Relaxed structures from a DFT study of an O vacancy in a stack of monoclinic HfO2(001) between TaC(001) electrodes

They can include metastable forms and reference structures, such as a clean host or a free molecule. Learned potentials proposed many of the starting structures, and made any amorphous part.

A periodic cell (C65Hf60O119Ta65), relaxed in r2SCAN:
309
Lattice="11.465 0 0 0.1213 11.555 0 0.0955 0.932 28.1631" pbc="T T T"
Ta 11.388 0.478 0.041
C 10.912 2.714 0.04
C 3.866 3.553 0.015
C 8.344 4.503 0.003
C 1.247 5.365 0.017
C 10.112 7.152 -0.001
Ta 5.193 8.566 0.04
Ta 9.793 9.386 0.02
Ta 2.639 10.27 -0.002
C 9.188 0.061 0.072
Ta 4.271 1.341 0.082
Ta 8.814 2.333 0.103
Ta 1.628 3.145 0.1
Ta 6.121 3.95 0.095
Ta 3.406 5.711 0.055
Ta 7.976 6.654 0.065
Ta 0.892 7.579 0.064
C 4.888 10.703 0.092
Ta 7.136 11.209 0.097
Ta 10.538 4.978 0.212
Ta 5.653 6.239 2.148
C 11.383 0.484 2.234
Ta 2.118 0.913 2.215
C 4.329 1.36 2.237
Ta 6.562 1.821 2.2
C 1.69 3.14 2.244
C 3.49 5.808 2.224
C 7.9 6.711 2.219
C 0.872 7.594 2.231
Ta 3.069 8.039 2.225
C 5.293 8.483 2.21
Ta 7.527 8.921 2.169
C 9.714 9.38 2.22
Ta 0.443 9.836 2.238
C 2.666 10.254 2.216
C 7.091 11.146 2.248
C 8.753 2.264 2.269
Ta 10.931 2.655 2.268
Ta 3.921 3.58 2.251
C 6.106 4.032 2.258
Ta 8.271 4.511 2.276
C 10.534 4.937 2.261
Ta 1.337 5.375 2.272
Ta 10.133 7.208 2.259
Ta 4.87 10.7 2.265
Ta 9.317 11.565 2.261
Ta 4.346 1.365 4.447
Ta 3.507 5.814 4.443
C 5.701 6.255 4.444
C 3.082 8.027 4.428
C 7.506 8.925 4.449
C 0.461 9.82 4.445
Ta 11.403 0.493 4.465
C 2.128 0.924 4.458
C 6.544 1.815 4.465
Ta 8.743 2.267 4.466
C 10.961 2.705 4.504
Ta 1.678 3.139 4.46
C 3.908 3.585 4.457
Ta 6.127 4.042 4.455
C 8.331 4.487 4.467
Ta 10.544 4.931 4.474
C 1.281 5.365 4.473
Ta 7.896 6.709 4.452
C 10.122 7.153 4.476
Ta 0.871 7.587 4.481
Ta 5.305 8.472 4.455
Ta 9.708 9.365 4.47
Ta 2.666 10.253 4.47
C 4.875 10.699 4.453
Ta 7.081 11.143 4.461
C 9.3 11.602 4.468
Ta 3.108 7.984 6.625
Ta 0.424 9.831 6.647
Ta 4.92 10.68 6.643
C 11.398 0.487 6.704
Ta 2.146 0.971 6.7
C 4.33 1.363 6.661
Ta 6.531 1.811 6.735
C 8.76 2.267 6.682
C 1.709 3.147 6.705
Ta 3.886 3.608 6.661
C 6.115 4.032 6.672
Ta 8.341 4.471 6.66
C 10.544 4.932 6.71
Ta 1.297 5.33 6.688
C 3.497 5.805 6.686
Ta 5.715 6.265 6.731
C 7.912 6.702 6.659
Ta 10.079 7.155 6.71
C 0.862 7.586 6.674
C 5.304 8.476 6.662
Ta 7.52 8.94 6.739
C 9.713 9.379 6.665
C 2.672 10.25 6.674
C 7.099 11.154 6.661
Ta 9.305 11.6 6.678
Ta 10.977 2.706 6.779
Ta 2.663 10.161 8.737
Ta 4.328 1.286 8.83
Ta 8.737 2.288 8.84
Ta 6.067 3.965 8.828
Ta 7.919 6.548 8.825
Ta 0.885 7.588 8.816
C 3.077 8.001 8.844
Ta 5.267 8.548 8.809
Ta 9.78 9.477 8.819
Ta 7.114 11.257 8.816
Ta 11.442 0.486 8.867
Ta 1.747 3.179 8.91
C 3.903 3.582 8.868
C 8.325 4.478 8.883
Ta 10.58 4.931 8.867
Ta 3.45 5.844 8.882
C 0.491 9.816 8.877
C 4.873 10.677 8.916
C 9.34 11.621 8.938
C 2.193 0.917 8.957
C 6.536 1.837 8.977
C 1.284 5.369 8.982
C 5.704 6.22 8.987
C 10.051 7.136 8.996
C 7.53 9 8.966
C 10.936 2.71 9.159
O 7.837 6.572 10.925
O 0.306 7.672 10.888
O 4.435 1.438 10.955
O 5.687 8.386 10.957
O 9.693 9.554 11.011
O 0.825 11.771 10.994
O 1.814 2.979 11.089
O 3.75 5.68 11.059
Hf 5.819 6.013 11.149
O 7.113 11.363 11.092
Hf 6.375 1.847 11.181
O 6.115 3.972 11.19
Hf 7.538 9.417 11.157
O 10.278 5.057 11.301
O 2.929 8.817 11.257
Hf 10.024 3.025 11.372
Hf 9.813 7.03 11.389
Hf 2.518 1.069 11.582
Hf 10.877 10.869 11.98
Hf 2.692 4.404 12.234
O 10 1.161 12.294
Hf 1.553 7.978 12.305
Hf 4.493 9.13 12.405
O 8.42 8.273 12.617
O 3.595 10.956 12.615
O 1.707 6.057 12.778
O 3.249 2.501 13.177
O 5.393 7.245 13.22
O 0.745 9.671 13.15
O 8.997 3.139 13.345
O 6.359 9.816 13.313
O 1.451 0.676 13.462
O 6.014 1.554 13.517
O 10.994 7.329 13.453
O 4.182 4.841 13.655
O 1.093 3.921 13.78
O 8.043 6.094 13.903
O 3.188 8.504 13.882
O 10.128 10.817 13.924
Hf 7.263 7.908 14.206
Hf 9.447 1.271 14.3
Hf 2.432 10.59 14.337
Hf 4.897 3.088 14.402
Hf 0.408 5.747 14.445
Hf 1.661 2.259 14.732
Hf 6.225 11.351 14.693
Hf 8.443 4.452 14.816
Hf 4.107 6.66 14.816
Hf 10.805 9.057 14.802
O 11.115 1.857 15.127
O 6.507 4.005 15.208
O 4.267 11.083 15.159
O 2.059 6.362 15.305
O 8.869 8.628 15.251
O 8.12 11.766 15.474
O 10.416 4.77 15.613
O 1.258 9.431 15.74
O 3.536 2.492 15.773
O 5.945 7.036 15.799
O 8.848 2.582 16.019
O 6.579 9.611 16.017
O 2.042 11.901 16.029
O 11.246 7.224 16.099
O 4.301 5.021 16.239
O 5.756 1.068 16.406
O 3.644 7.895 16.532
O 1.263 3.313 16.564
O 10.459 10.143 16.586
O 8.182 5.466 16.693
Hf 3.796 0.581 16.998
Hf 10.719 2.922 16.968
Hf 1.658 7.547 17.03
Hf 8.456 9.785 16.96
Hf 6.167 5.216 17.093
Hf 7.507 1.61 17.314
Hf 9.899 6.247 17.42
Hf 5.357 8.53 17.394
Hf 0.752 10.834 17.39
Hf 2.996 3.953 17.454
O 11.169 1.089 17.721
O 8.939 8.011 17.817
O 4.44 10.356 17.794
O 6.646 3.396 17.851
O 2.127 5.782 17.897
O 8.535 11.494 18.227
O 3.856 2.222 18.349
O 10.799 4.556 18.327
O 6.24 6.843 18.436
O 1.686 9.166 18.384
O 9.246 2.496 18.615
O 7.027 9.409 18.648
O 2.446 11.706 18.603
O 11.589 7.118 18.733
O 4.735 4.757 18.823
O 6.453 1.252 19.152
O 1.934 3.632 19.245
O 4.271 8.204 19.213
O 11.218 10.547 19.237
O 8.886 5.938 19.321
Hf 10.102 0.773 19.555
Hf 3.342 10.019 19.613
Hf 5.616 3.064 19.685
Hf 1.053 5.45 19.673
Hf 7.914 7.733 19.675
Hf 2.369 1.778 19.974
Hf 9.337 4.102 20.008
Hf 7.077 11.037 20.011
Hf 4.795 6.454 20.12
Hf 0.163 8.747 20.099
O 0.356 1.5 20.351
O 9.628 8.528 20.384
O 5.081 10.71 20.424
O 7.356 3.681 20.532
O 2.802 6.058 20.531
O 4.248 2.084 20.926
O 8.953 11.293 20.871
O 11.211 4.385 20.96
O 2.073 9.024 21.045
O 6.684 6.676 21.079
O 9.566 2.206 21.223
O 2.777 11.489 21.184
O 7.333 9.187 21.275
O 0.552 6.834 21.373
O 5.152 4.482 21.535
O 1.994 2.797 21.824
O 4.394 7.601 21.833
O 6.713 12.19 21.858
O 9.018 4.949 21.955
O 11.243 9.736 21.972
Hf 11.447 2.48 22.235
Hf 4.697 11.808 22.191
Hf 2.445 7.182 22.317
Hf 9.19 9.499 22.266
Hf 7.068 4.753 22.374
Hf 8.292 1.44 22.617
Hf 3.653 3.476 22.616
Hf 10.78 5.719 22.701
Hf 1.542 10.534 22.668
O 9.639 7.478 22.793
Hf 6.135 8.154 22.77
O 3.119 5.426 23.141
O 0.584 12.287 23.07
O 5.284 10.089 23.175
O 4.526 1.869 23.509
O 7.244 3.045 23.48
O 0.21 4.04 23.548
O 9.147 11.297 23.454
O 6.93 6.345 23.709
O 2.42 8.838 23.719
O 3.223 11.421 23.695
O 9.93 2.154 23.84
O 7.837 9.001 23.881
O 1.033 6.665 24.048
O 4.962 7.921 24.426
O 2.769 3.331 24.528
O 9.809 5.392 24.597
Hf 8.796 7.128 24.639
O 0.585 10.346 24.59
Hf 4.059 9.773 24.806
Hf 10.694 11.817 24.806
Hf 2.26 5.243 25.032
Hf 3.253 1.46 25.184
Hf 0.687 8.442 25.153
O 10.303 8.16 25.29
Hf 10.624 3.551 25.404
Hf 6.787 2.718 25.934
Hf 5.681 6.686 25.896
Hf 7.623 10.153 25.89
O 7.255 12.165 25.941
O 11.379 1.66 25.982
O 6.212 4.766 26.007
O 3.605 6.335 26.003
O 4.774 2.144 26.122
O 8.775 3.161 26.126
O 0.907 4.371 26.128
O 7.567 7.744 26.109
O 5.588 9.796 26.077
O 9.634 10.642 26.056
O 3.125 11.179 26.087
C 2.227 1.87 28.012
C 6.661 2.732 28.134
C 5.745 7.136 28.076
C 3.187 8.961 28.08
C 7.611 9.903 28.083
C 0.566 10.758 28.099

A periodic cell (C65Hf60O119Ta65), relaxed in r2SCAN:
309
Lattice="11.465 0 0 0.1213 11.555 0 0.0955 0.932 28.1631" pbc="T T T"
Ta 11.422 0.474 0.038
C 10.941 2.709 0.04
C 3.899 3.552 0.016
C 8.374 4.501 0.005
C 1.281 5.362 0.02
Ta 5.223 8.559 0.038
Ta 9.818 9.386 0.019
Ta 2.674 10.271 0.003
C 9.218 0.06 0.072
Ta 4.302 1.338 0.083
Ta 8.844 2.326 0.102
Ta 1.661 3.14 0.102
Ta 6.147 3.951 0.096
Ta 3.432 5.708 0.056
Ta 8.011 6.653 0.062
Ta 0.918 7.58 0.06
C 4.917 10.702 0.093
Ta 7.159 11.207 0.1
Ta 10.57 4.973 0.207
Ta 5.688 6.237 2.148
C 11.417 0.479 2.227
Ta 2.156 0.904 2.208
C 4.365 1.355 2.238
Ta 6.593 1.814 2.202
C 1.726 3.136 2.236
Ta 3.957 3.579 2.25
C 3.525 5.806 2.222
C 7.936 6.709 2.217
Ta 10.17 7.205 2.249
C 0.905 7.592 2.232
Ta 3.099 8.038 2.228
C 5.328 8.48 2.212
Ta 7.564 8.922 2.17
C 9.749 9.376 2.224
Ta 0.478 9.829 2.236
C 2.701 10.249 2.222
C 8.787 2.26 2.271
Ta 10.968 2.652 2.264
C 6.142 4.029 2.257
Ta 8.304 4.507 2.277
C 10.569 4.935 2.252
Ta 1.37 5.382 2.272
Ta 4.911 10.691 2.268
C 7.126 11.142 2.252
Ta 9.349 11.559 2.261
Ta 4.387 1.358 4.442
Ta 1.722 3.127 4.441
Ta 6.169 4.04 4.449
Ta 3.546 5.81 4.442
C 5.742 6.252 4.445
C 3.122 8.023 4.431
Ta 11.447 0.479 4.458
C 2.172 0.916 4.459
C 6.585 1.809 4.468
Ta 8.784 2.26 4.468
C 11.002 2.699 4.486
C 3.95 3.58 4.454
C 8.373 4.48 4.457
Ta 10.586 4.931 4.459
C 1.321 5.362 4.466
Ta 7.938 6.707 4.452
C 10.162 7.151 4.48
Ta 0.91 7.591 4.485
Ta 5.344 8.467 4.461
C 7.546 8.921 4.458
Ta 9.749 9.362 4.471
C 0.501 9.815 4.45
Ta 2.707 10.253 4.472
C 4.915 10.696 4.459
Ta 7.119 11.138 4.461
C 9.339 11.598 4.467
Ta 8.384 4.498 6.638
Ta 3.154 7.987 6.63
C 11.45 0.474 6.676
Ta 2.212 0.95 6.71
C 4.377 1.357 6.66
Ta 6.554 1.805 6.744
C 8.808 2.264 6.698
Ta 11.053 2.697 6.747
C 1.77 3.144 6.672
Ta 3.931 3.599 6.654
C 6.16 4.029 6.67
C 10.591 4.928 6.683
Ta 1.341 5.334 6.674
C 3.543 5.802 6.682
Ta 5.761 6.261 6.734
C 7.955 6.7 6.66
Ta 10.12 7.156 6.732
C 0.907 7.582 6.682
C 5.348 8.472 6.671
C 9.757 9.366 6.679
Ta 0.472 9.825 6.664
C 2.719 10.244 6.684
Ta 4.966 10.676 6.652
C 7.144 11.144 6.669
Ta 9.344 11.562 6.669
Ta 7.565 8.922 6.756
Ta 11.473 0.443 8.824
Ta 4.412 1.304 8.834
Ta 8.804 2.283 8.786
Ta 6.139 3.95 8.828
Ta 10.608 4.934 8.835
Ta 7.948 6.517 8.83
Ta 0.939 7.583 8.824
C 3.127 7.995 8.846
Ta 5.308 8.55 8.822
Ta 9.823 9.473 8.847
Ta 2.708 10.169 8.756
Ta 7.17 11.27 8.824
Ta 1.805 3.168 8.854
C 3.954 3.579 8.862
C 8.382 4.447 8.864
Ta 3.506 5.833 8.871
C 0.54 9.82 8.94
C 4.928 10.675 8.932
C 9.395 11.625 8.917
C 2.248 0.909 8.997
C 6.611 1.837 9.011
C 11.019 2.7 9.004
C 1.33 5.36 8.952
C 5.747 6.211 8.991
C 10.081 7.112 9.024
C 7.581 9.001 8.998
O 7.891 6.403 10.942
O 0.315 7.592 10.896
O 0.528 0.61 10.977
O 4.452 1.462 10.967
O 5.732 8.365 10.974
O 9.704 9.729 11.048
O 1.605 3.042 11.098
O 3.774 5.649 11.053
Hf 5.855 6.001 11.147
O 7.165 11.401 11.123
Hf 6.381 1.857 11.232
Hf 10.922 2.83 11.165
O 6.133 3.955 11.199
O 10.492 4.86 11.248
Hf 7.596 9.451 11.18
O 2.922 8.757 11.263
Hf 9.858 6.823 11.36
Hf 2.55 1.049 11.564
Hf 10.867 11.003 12.023
Hf 2.686 4.447 12.226
Hf 1.516 7.986 12.327
O 10.02 1.334 12.365
Hf 4.489 9.106 12.388
O 8.434 8.206 12.564
O 3.525 10.945 12.555
O 1.753 6.08 12.841
O 3.182 2.514 13.107
O 0.696 9.703 13.115
O 5.349 7.226 13.212
O 6.345 9.802 13.313
O 1.397 0.673 13.428
O 5.9 1.5 13.509
O 8.475 2.934 13.536
O 10.981 7.299 13.453
O 0.969 3.901 13.695
O 4.123 4.819 13.685
O 7.988 6.032 13.87
O 3.163 8.531 13.887
O 10.03 10.831 13.888
Hf 7.253 7.841 14.148
Hf 9.332 1.31 14.334
Hf 2.385 10.585 14.333
Hf 4.856 3.047 14.394
Hf 0.358 5.734 14.469
Hf 1.574 2.271 14.705
Hf 6.177 11.324 14.711
Hf 8.339 4.398 14.849
Hf 4.055 6.668 14.831
Hf 10.724 9.073 14.772
O 11.046 1.905 15.124
O 4.206 11.087 15.139
O 8.796 8.63 15.236
O 6.388 4.011 15.278
O 2.005 6.353 15.333
O 8.052 11.763 15.514
O 10.338 4.766 15.594
O 3.461 2.499 15.736
O 1.19 9.437 15.709
O 5.897 7.056 15.793
O 1.978 11.909 16.009
O 8.808 2.583 16.117
O 11.183 7.227 16.098
O 6.512 9.651 16.057
O 4.223 5.077 16.281
O 5.687 1.1 16.393
O 1.211 3.364 16.519
O 3.585 7.915 16.531
O 10.398 10.157 16.554
O 8.109 5.476 16.713
Hf 3.733 0.597 16.988
Hf 10.675 2.931 16.988
Hf 1.596 7.554 17.034
Hf 8.394 9.799 16.964
Hf 6.099 5.223 17.118
Hf 7.436 1.61 17.341
Hf 2.933 3.973 17.448
Hf 9.829 6.253 17.416
Hf 5.302 8.541 17.394
Hf 0.691 10.84 17.378
O 11.13 1.099 17.725
O 8.888 8.023 17.816
O 4.385 10.375 17.789
O 6.605 3.409 17.886
O 2.078 5.801 17.914
O 8.484 11.498 18.246
O 3.797 2.238 18.331
O 10.748 4.575 18.326
O 6.186 6.862 18.448
O 1.636 9.184 18.371
O 2.391 11.721 18.594
O 9.214 2.499 18.659
O 11.542 7.133 18.737
O 6.979 9.417 18.661
O 4.689 4.765 18.846
O 6.394 1.254 19.166
O 1.867 3.637 19.231
O 4.216 8.218 19.216
O 11.161 10.549 19.222
O 8.837 5.947 19.33
Hf 10.06 0.781 19.569
Hf 3.297 10.036 19.608
Hf 5.578 3.079 19.706
Hf 1.007 5.466 19.678
Hf 7.87 7.742 19.681
Hf 2.326 1.79 19.967
Hf 9.293 4.111 20.021
Hf 7.038 11.04 20.023
Hf 4.752 6.473 20.126
Hf 11.585 8.759 20.098
O 0.318 1.499 20.357
O 9.588 8.539 20.387
O 5.04 10.715 20.427
O 2.763 6.06 20.54
O 7.32 3.679 20.559
O 4.202 2.089 20.922
O 8.915 11.303 20.89
O 11.17 4.392 20.962
O 2.035 9.032 21.041
O 6.644 6.684 21.089
O 9.531 2.211 21.244
O 2.738 11.5 21.182
O 7.298 9.196 21.284
O 0.515 6.842 21.377
O 5.121 4.479 21.554
O 1.956 2.812 21.817
O 4.359 7.612 21.841
O 6.677 12.199 21.868
O 8.982 4.956 21.971
O 11.212 9.747 21.974
Hf 11.413 2.482 22.237
Hf 4.66 11.815 22.192
Hf 2.41 7.19 22.32
Hf 9.161 9.505 22.272
Hf 7.035 4.751 22.394
Hf 8.263 1.435 22.632
Hf 3.613 3.484 22.62
Hf 10.753 5.72 22.701
Hf 1.52 10.539 22.67
O 9.614 7.482 22.789
Hf 6.106 8.159 22.774
O 3.094 5.437 23.146
O 0.556 12.29 23.068
O 5.256 10.095 23.175
O 4.492 1.878 23.505
O 7.222 3.045 23.508
O 0.189 4.044 23.544
O 9.121 11.297 23.472
O 6.906 6.35 23.724
O 2.403 8.844 23.721
O 3.196 11.428 23.702
O 9.911 2.156 23.849
O 7.813 9.005 23.885
O 1.017 6.675 24.052
O 4.949 7.927 24.438
O 2.755 3.345 24.543
O 9.797 5.396 24.603
Hf 8.785 7.13 24.636
O 0.578 10.358 24.594
Hf 4.05 9.779 24.814
Hf 10.687 11.828 24.809
Hf 2.258 5.263 25.042
Hf 3.248 1.472 25.199
Hf 0.672 8.452 25.153
O 10.286 8.174 25.278
Hf 10.627 3.557 25.401
Hf 6.8 2.72 25.932
Hf 5.694 6.687 25.894
Hf 7.635 10.155 25.887
O 7.275 12.169 25.944
O 11.397 1.668 25.973
O 6.236 4.77 26.013
O 3.624 6.328 26.012
O 4.788 2.146 26.116
O 8.788 3.161 26.135
O 0.893 4.399 26.127
O 7.575 7.749 26.117
O 5.599 9.806 26.073
O 9.647 10.644 26.064
O 3.141 11.185 26.094
C 2.255 1.868 28.002
C 6.687 2.732 28.137
C 5.773 7.136 28.079
C 3.217 8.959 28.08
C 7.637 9.901 28.085
C 0.594 10.755 28.103
C 10.24 8.081 28.151

A periodic cell (C65Hf60O119Ta65), relaxed in r2SCAN:
309
Lattice="11.465 0 0 0.1213 11.555 0 0.0955 0.932 28.1631" pbc="T T T"
Ta 11.423 0.462 0.039
C 3.888 3.541 0.019
C 8.37 4.485 0.011
C 1.273 5.345 0.024
Ta 5.222 8.55 0.04
Ta 9.811 9.38 0.014
Ta 2.667 10.252 -0.002
C 9.212 0.048 0.075
Ta 4.291 1.324 0.08
Ta 8.844 2.318 0.111
C 10.938 2.698 0.053
Ta 1.651 3.131 0.103
Ta 6.147 3.94 0.095
Ta 3.431 5.694 0.053
Ta 8.002 6.649 0.066
Ta 0.912 7.564 0.059
C 4.915 10.689 0.092
Ta 7.155 11.193 0.1
Ta 10.562 4.957 0.215
Ta 5.679 6.211 2.145
C 11.409 0.467 2.226
Ta 2.154 0.883 2.201
C 4.359 1.343 2.237
Ta 6.579 1.817 2.206
C 1.718 3.124 2.235
C 3.52 5.79 2.222
C 7.93 6.694 2.231
C 0.9 7.578 2.229
Ta 3.093 8.038 2.226
C 5.322 8.466 2.21
Ta 7.564 8.89 2.163
C 9.741 9.362 2.223
Ta 0.465 9.805 2.232
C 2.694 10.236 2.216
C 7.12 11.129 2.248
C 8.779 2.247 2.276
Ta 10.954 2.639 2.29
Ta 3.968 3.553 2.251
C 6.137 4.018 2.27
Ta 8.288 4.507 2.271
C 10.561 4.92 2.262
Ta 1.368 5.373 2.27
Ta 10.164 7.2 2.255
Ta 4.908 10.692 2.267
Ta 9.342 11.534 2.259
Ta 4.38 1.341 4.443
Ta 3.546 5.8 4.444
C 3.116 8.007 4.424
C 0.492 9.802 4.445
Ta 11.43 0.472 4.455
C 2.159 0.904 4.454
C 6.577 1.796 4.474
Ta 8.764 2.247 4.467
C 10.988 2.688 4.482
Ta 1.715 3.129 4.451
C 3.942 3.568 4.452
Ta 6.172 4.031 4.474
C 8.367 4.465 4.491
Ta 10.56 4.916 4.487
C 1.314 5.348 4.468
C 5.737 6.236 4.452
Ta 7.923 6.693 4.454
C 10.156 7.133 4.479
Ta 0.912 7.562 4.473
Ta 5.336 8.452 4.458
C 7.537 8.906 4.455
Ta 9.742 9.347 4.476
Ta 2.693 10.229 4.463
C 4.908 10.676 4.453
Ta 7.12 11.114 4.461
C 9.328 11.585 4.471
Ta 3.139 7.971 6.619
Ta 4.951 10.675 6.642
C 11.437 0.464 6.687
Ta 2.188 0.94 6.696
C 4.368 1.34 6.66
Ta 6.562 1.788 6.745
C 8.797 2.249 6.724
Ta 11.054 2.675 6.679
C 1.754 3.123 6.677
Ta 3.912 3.566 6.652
C 6.157 4.004 6.686
Ta 8.396 4.472 6.732
C 10.583 4.911 6.725
Ta 1.319 5.305 6.676
C 3.538 5.782 6.679
C 7.951 6.684 6.67
Ta 10.107 7.161 6.736
C 0.897 7.568 6.671
C 5.337 8.458 6.662
C 9.752 9.355 6.669
Ta 0.465 9.825 6.652
C 2.707 10.229 6.676
C 7.132 11.13 6.656
Ta 9.334 11.543 6.68
Ta 5.777 6.237 6.755
Ta 7.557 8.903 6.77
Ta 2.69 10.142 8.747
Ta 4.362 1.273 8.833
Ta 6.082 3.943 8.812
Ta 7.935 6.549 8.843
Ta 0.948 7.555 8.814
C 3.109 7.976 8.84
Ta 5.273 8.51 8.8
Ta 9.847 9.485 8.825
Ta 7.143 11.219 8.806
Ta 11.465 0.511 8.871
Ta 8.86 2.225 8.862
Ta 1.772 3.15 8.88
C 3.969 3.562 8.862
Ta 10.663 4.87 8.87
Ta 3.486 5.805 8.857
C 0.532 9.795 8.886
C 4.909 10.653 8.911
C 2.227 0.884 8.979
C 6.573 1.808 8.98
C 11.027 2.679 8.978
C 8.396 4.425 8.964
C 1.329 5.347 8.973
C 5.731 6.203 9.005
C 10.077 7.133 9
C 7.567 8.941 8.991
C 9.388 11.616 8.968
O 0.399 7.667 10.861
O 0.527 0.39 11.002
O 4.425 1.455 10.955
O 1.9 3.016 11.025
O 7.88 6.22 11.045
O 5.714 8.34 10.98
O 3.771 5.586 11.061
Hf 7.543 9.427 11.139
O 9.74 9.546 11.062
O 7.018 11.327 11.052
Hf 6.374 1.713 11.211
Hf 5.731 6.117 11.165
O 2.958 8.809 11.241
O 6.364 3.992 11.308
Hf 8.529 4.223 11.287
O 10.3 5.203 11.298
Hf 9.893 7.195 11.281
Hf 2.453 1.101 11.535
Hf 10.751 11.01 12.037
O 9.291 0.862 12.322
Hf 2.641 4.401 12.28
Hf 1.561 8.037 12.332
Hf 4.482 9.175 12.408
O 8.337 8.182 12.518
O 3.55 10.987 12.594
O 1.736 6.12 12.801
O 0.731 9.715 13.142
O 3.205 2.507 13.179
O 8.706 3.278 13.245
O 5.34 7.263 13.213
O 6.355 9.831 13.305
O 1.389 0.717 13.422
O 10.999 7.402 13.437
O 5.981 1.534 13.514
O 4.169 4.838 13.67
O 1.095 3.984 13.792
O 7.972 6.093 13.928
O 3.178 8.561 13.878
O 10.308 10.945 14.104
Hf 7.232 7.912 14.191
Hf 9.309 1.289 14.255
Hf 2.374 10.636 14.31
Hf 4.861 3.071 14.403
Hf 0.365 5.798 14.426
Hf 1.586 2.282 14.717
Hf 6.184 11.343 14.711
Hf 4.063 6.671 14.821
Hf 10.816 9.096 14.816
Hf 8.377 4.464 14.867
O 11.019 1.987 15.029
O 4.22 11.109 15.148
O 6.43 4.021 15.249
O 8.834 8.713 15.174
O 2.015 6.401 15.306
O 8.081 11.767 15.476
O 10.366 4.811 15.603
O 3.487 2.518 15.773
O 5.91 7.058 15.788
O 1.252 9.455 15.751
O 8.767 2.615 16.009
O 6.534 9.626 16.018
O 1.983 11.939 16.006
O 11.207 7.245 16.092
O 4.238 5.07 16.262
O 5.713 1.09 16.4
O 3.608 7.908 16.538
O 1.212 3.311 16.57
O 8.129 5.485 16.729
O 10.44 10.077 16.661
Hf 10.669 2.933 16.932
Hf 3.746 0.604 16.984
Hf 1.62 7.566 17.034
Hf 8.426 9.796 16.954
Hf 6.11 5.228 17.106
Hf 7.462 1.627 17.326
Hf 9.868 6.256 17.417
Hf 5.32 8.548 17.393
Hf 0.72 10.848 17.391
Hf 2.949 3.965 17.451
O 11.099 1.089 17.672
O 8.871 8.005 17.783
O 4.399 10.376 17.786
O 6.601 3.41 17.863
O 2.078 5.793 17.891
O 8.497 11.502 18.224
O 3.82 2.235 18.348
O 10.759 4.559 18.315
O 6.198 6.861 18.441
O 1.653 9.177 18.396
O 9.2 2.508 18.6
O 6.993 9.423 18.645
O 2.406 11.726 18.589
O 11.548 7.134 18.729
O 4.697 4.771 18.832
O 6.419 1.263 19.159
O 4.238 8.224 19.218
O 1.911 3.652 19.25
O 8.869 5.957 19.332
O 11.212 10.582 19.26
Hf 10.066 0.789 19.542
Hf 3.31 10.036 19.608
Hf 5.581 3.079 19.694
Hf 1.02 5.466 19.669
Hf 7.881 7.742 19.668
Hf 2.341 1.793 19.968
Hf 9.307 4.111 19.998
Hf 7.047 11.044 20.01
Hf 4.764 6.472 20.121
Hf 11.602 8.764 20.098
O 0.323 1.536 20.318
O 9.597 8.559 20.36
O 5.051 10.722 20.422
O 7.327 3.694 20.529
O 2.771 6.075 20.526
O 4.219 2.089 20.929
O 8.925 11.312 20.872
O 11.183 4.395 20.951
O 2.051 9.035 21.05
O 6.657 6.685 21.079
O 9.536 2.216 21.211
O 2.746 11.502 21.177
O 7.306 9.195 21.272
O 0.524 6.845 21.368
O 5.127 4.481 21.543
O 1.968 2.797 21.825
O 4.369 7.605 21.839
O 6.685 12.194 21.862
O 8.994 4.947 21.955
O 11.22 9.727 21.981
Hf 11.42 2.485 22.218
Hf 4.669 11.815 22.191
Hf 2.418 7.189 22.317
Hf 9.168 9.503 22.26
Hf 7.047 4.749 22.376
Hf 8.274 1.433 22.61
Hf 3.626 3.478 22.621
Hf 10.758 5.721 22.688
Hf 1.527 10.537 22.667
O 9.608 7.477 22.769
Hf 6.116 8.154 22.767
O 0.546 12.281 23.038
O 3.092 5.429 23.137
O 5.262 10.091 23.169
O 4.503 1.873 23.512
O 7.231 3.041 23.482
O 0.192 4.042 23.532
O 9.125 11.294 23.457
O 6.913 6.343 23.712
O 2.409 8.839 23.724
O 3.2 11.427 23.698
O 9.914 2.155 23.829
O 7.818 9.001 23.878
O 1.018 6.675 24.045
O 4.956 7.917 24.432
O 2.758 3.339 24.542
O 9.797 5.394 24.59
Hf 8.787 7.128 24.625
O 0.588 10.363 24.594
Hf 4.057 9.771 24.806
Hf 10.686 11.823 24.797
Hf 2.252 5.255 25.035
Hf 0.677 8.453 25.148
Hf 3.248 1.465 25.202
O 10.289 8.175 25.261
Hf 10.622 3.552 25.385
Hf 6.801 2.711 25.935
Hf 5.694 6.678 25.893
Hf 7.633 10.147 25.883
O 7.269 12.159 25.94
O 11.385 1.665 25.967
O 6.233 4.759 26.013
O 3.621 6.317 26.008
O 4.787 2.139 26.12
O 8.788 3.151 26.133
O 0.883 4.394 26.122
O 7.579 7.732 26.112
O 5.599 9.788 26.072
O 9.645 10.641 26.055
O 3.144 11.172 26.09
C 2.249 1.858 27.991
C 6.686 2.718 28.137
C 5.768 7.126 28.078
C 3.212 8.947 28.082
C 7.632 9.891 28.079
C 0.589 10.744 28.093
C 10.233 8.063 28.154
